Relaxed crystal structures

Ca3Al2F12 (Ia-3d), relaxed in r2SCAN+rVV10:
{"group": "Ia-3d", "cell": {"a": 11.898}, "sites": [["Ca", "24c", 0.125, 0, 0.25], ["Al", "16a", 0, 0, 0], ["F", "96h", 0.0282, 0.0534, 0.6399]]}

CaF2 (P-62m), relaxed in r2SCAN+rVV10:
{"group": "P-62m", "cell": {"a": 5.984, "c": 3.47}, "sites": [["Ca", "1b", 0, 0, 0.5], ["Ca", "2c", "1/3", "2/3", 0], ["F", "3f", 0.2575, 0, 0], ["F", "3g", 0.5889, 0, 0.5]]}

Ca3YF9 (Pm-3m), relaxed in r2SCAN+rVV10:
{"group": "Pm-3m", "cell": {"a": 5.48}, "sites": [["Y", "1a", 0, 0, 0], ["Ca", "3c", 0, 0.5, 0.5], ["F", "8g", 0.235, 0.235, 0.235], ["F", "1b", 0.5, 0.5, 0.5]]}

Ca2CdF6 (P-62m), relaxed in r2SCAN+rVV10:
{"group": "P-62m", "cell": {"a": 5.991, "c": 3.43}, "sites": [["Cd", "1b", 0, 0, 0.5], ["Ca", "2c", "1/3", "2/3", 0], ["F", "3f", 0.2559, 0, 0], ["F", "3g", 0.5861, 0, 0.5]]}

Ca2PbF6 (P-6), relaxed in r2SCAN+rVV10:
{"group": "P-6", "cell": {"a": 6.195, "c": 3.506}, "sites": [["Ca", "1b", 0, 0, 0.5], ["Pb", "1c", "1/3", "2/3", 0], ["Ca", "1e", "2/3", "1/3", 0], ["F", "3j", 0.2564, 0.0133, 0], ["F", "3k", 0.6053, 0.0249, 0.5]]}

Ca2PbF6 (P-6), relaxed in r2SCAN:
{"group": "P-6", "cell": {"a": 6.221, "c": 3.527}, "sites": [["Ca", "1b", 0, 0, 0.5], ["Pb", "1c", "1/3", "2/3", 0], ["Ca", "1e", "2/3", "1/3", 0], ["F", "3j", 0.2564, 0.0132, 0], ["F", "3k", 0.6051, 0.0245, 0.5]]}

SrCa2F6 (P-6), relaxed in r2SCAN+rVV10:
{"group": "P-6", "cell": {"a": 6.128, "c": 3.508}, "sites": [["Ca", "1b", 0, 0, 0.5], ["Sr", "1c", "1/3", "2/3", 0], ["Ca", "1e", "2/3", "1/3", 0], ["F", "3j", 0.2586, 0.0144, 0], ["F", "3k", 0.5951, 0.0106, 0.5]]}

Ca2PbF6 (I4/mmm), relaxed in r2SCAN+rVV10:
{"group": "I4/mmm", "cell": {"a": 3.916, "c": 16.984}, "sites": [["Pb", "2a", 0, 0, 0], ["Ca", "4e", 0, 0, 0.3285], ["F", "4d", 0, 0.5, 0.25], ["F", "8g", 0, 0.5, 0.0927]]}

Ca2PbF6 (P-3m1), relaxed in r2SCAN+rVV10:
{"group": "P-3m1", "cell": {"a": 3.944, "c": 9.7}, "sites": [["Pb", "1a", 0, 0, 0], ["Ca", "2d", "1/3", "2/3", 0.3433], ["F", "2d", "1/3", "2/3", 0.1022], ["F", "2c", 0, 0, 0.2672], ["F", "2d", "1/3", "2/3", 0.5809]]}

Ca2PbF6 (Pnma), relaxed in r2SCAN+rVV10:
{"group": "Pnma", "cell": {"a": 6.087, "b": 3.641, "c": 21.528}, "sites": [["Ca", "4c", 0.2481, 0.25, 0.037], ["Pb", "4c", 0.2437, 0.25, 0.3716], ["Ca", "4c", 0.261, 0.25, 0.7018], ["F", "4c", 0.8637, 0.25, 0.0189], ["F", "4c", 0.8365, 0.25, 0.3572], ["F", "4c", 0.877, 0.25, 0.6974], ["F", "4c", 0.4788, 0.25, 0.279], ["F", "4c", 0.4641, 0.25, 0.61], ["F", "4c", 0.4878, 0.25, 0.9483]]}
